Relaxed structures from a DFT study of SiCl2 adsorbed on Sc/Si-terminated ScSi(010) (axes c < a < b)

They can include metastable forms and reference structures, such as a clean host or a free molecule. Learned potentials proposed many of the starting structures, and made any amorphous part.

A slab (Cl2Sc32Si33), relaxed in rev-vdW-DF2 with the first 32 atoms held:
67
Lattice="10.8048 0 0 -0.896 10.7675 0 0 0 25" pbc="T T F"
Sc 0.619 0.673 6
Sc 6.022 0.673 6
Sc 3.096 3.365 6
Sc 8.499 3.365 6
Sc 0.171 6.057 6
Sc 5.574 6.057 6
Sc 2.648 8.749 6
Sc 8.051 8.749 6
Si 3.321 0.673 6.562
Si 8.723 0.673 6.562
Si 0.395 3.365 6.562
Si 5.798 3.365 6.562
Si 2.873 6.057 6.562
Si 8.275 6.057 6.562
Si -0.053 8.749 6.562
Si 5.35 8.749 6.562
Si 4.559 2.019 8.182
Si 9.961 2.019 8.182
Si 1.634 4.711 8.182
Si 7.036 4.711 8.182
Si 4.111 7.403 8.182
Si 9.514 7.403 8.182
Si 1.186 10.095 8.182
Si 6.588 10.095 8.182
Sc 1.858 2.019 8.744
Sc 7.26 2.019 8.744
Sc 4.335 4.711 8.744
Sc 9.738 4.711 8.744
Sc 1.41 7.403 8.744
Sc 6.812 7.403 8.744
Sc 3.887 10.095 8.744
Sc 9.289 10.095 8.744
Sc 4.568 2.004 10.914
Sc 1.619 4.718 10.914
Sc 7.053 4.713 10.936
Sc 4.112 7.42 10.936
Sc 9.537 7.399 10.942
Sc 6.583 10.117 10.942
Sc 9.93 2.023 10.952
Sc 1.193 10.063 10.952
Si 1.827 1.985 11.464
Si 7.241 2.039 11.541
Si 4.351 4.728 11.472
Si 9.737 4.706 11.539
Si 1.431 7.385 11.54
Si 6.822 7.414 11.463
Si 3.882 10.093 11.539
Si 9.29 10.095 11.489
Si 3.082 3.35 12.904
Si 0.61 0.662 13.144
Si 5.609 6.095 13.073
Si 8.055 8.753 13.145
Si 6.013 0.695 13.178
Si 8.455 3.374 13.205
Si 0.194 6.05 13.178
Si 2.661 8.706 13.205
Sc 8.726 0.673 13.599
Sc 8.273 6.071 13.589
Sc 5.364 8.748 13.589
Sc -0.053 8.752 13.599
Sc 3.308 0.736 13.677
Sc 0.459 3.358 13.677
Sc 5.619 3.403 13.755
Sc 2.926 5.882 13.755
Si 2.571 2.794 15.398
Cl 4.253 4.62 15.754
Cl 2.324 2.524 17.544

A slab (Cl2Sc32Si33), relaxed in rev-vdW-DF2 with the first 32 atoms held:
67
Lattice="10.8048 0 0 -0.896 10.7675 0 0 0 25" pbc="T T F"
Sc 0.619 0.673 6
Sc 6.022 0.673 6
Sc 3.096 3.365 6
Sc 8.499 3.365 6
Sc 0.171 6.057 6
Sc 5.574 6.057 6
Sc 2.648 8.749 6
Sc 8.051 8.749 6
Si 3.321 0.673 6.562
Si 8.723 0.673 6.562
Si 0.395 3.365 6.562
Si 5.798 3.365 6.562
Si 2.873 6.057 6.562
Si 8.275 6.057 6.562
Si -0.053 8.749 6.562
Si 5.35 8.749 6.562
Si 4.559 2.019 8.182
Si 9.961 2.019 8.182
Si 1.634 4.711 8.182
Si 7.036 4.711 8.182
Si 4.111 7.403 8.182
Si 9.514 7.403 8.182
Si 1.186 10.095 8.182
Si 6.588 10.095 8.182
Sc 1.858 2.019 8.744
Sc 7.26 2.019 8.744
Sc 4.335 4.711 8.744
Sc 9.738 4.711 8.744
Sc 1.41 7.403 8.744
Sc 6.812 7.403 8.744
Sc 3.887 10.095 8.744
Sc 9.289 10.095 8.744
Sc 4.569 2.009 10.908
Sc 9.966 2.02 10.942
Sc 7.037 4.716 10.941
Sc 4.11 7.397 10.941
Sc 1.181 10.093 10.941
Sc 6.578 10.104 10.908
Sc 1.637 4.708 10.959
Sc 9.51 7.406 10.959
Si 1.855 2.004 11.488
Si 7.274 2.033 11.503
Si 4.349 4.715 11.488
Si 9.719 4.691 11.518
Si 1.428 7.422 11.517
Si 6.798 7.399 11.489
Si 3.874 10.08 11.503
Si 9.292 10.109 11.488
Si 3.157 3.309 13.041
Si 0.171 6.057 13.028
Si 7.99 8.804 13.042
Si 6.022 0.673 13.145
Si 0.619 0.673 13.175
Si 8.508 3.374 13.185
Si 5.573 6.057 13.175
Si 2.64 8.739 13.185
Sc 3.326 0.67 13.581
Sc 8.717 0.675 13.581
Sc 5.8 3.359 13.581
Sc 5.347 8.754 13.581
Sc 0.47 3.41 13.734
Sc 2.833 5.978 13.735
Sc 8.313 6.135 13.735
Sc -0.127 8.704 13.734
Si 0.17 6.058 15.444
Cl 2.041 4.334 15.72
Cl 9.106 7.781 15.719
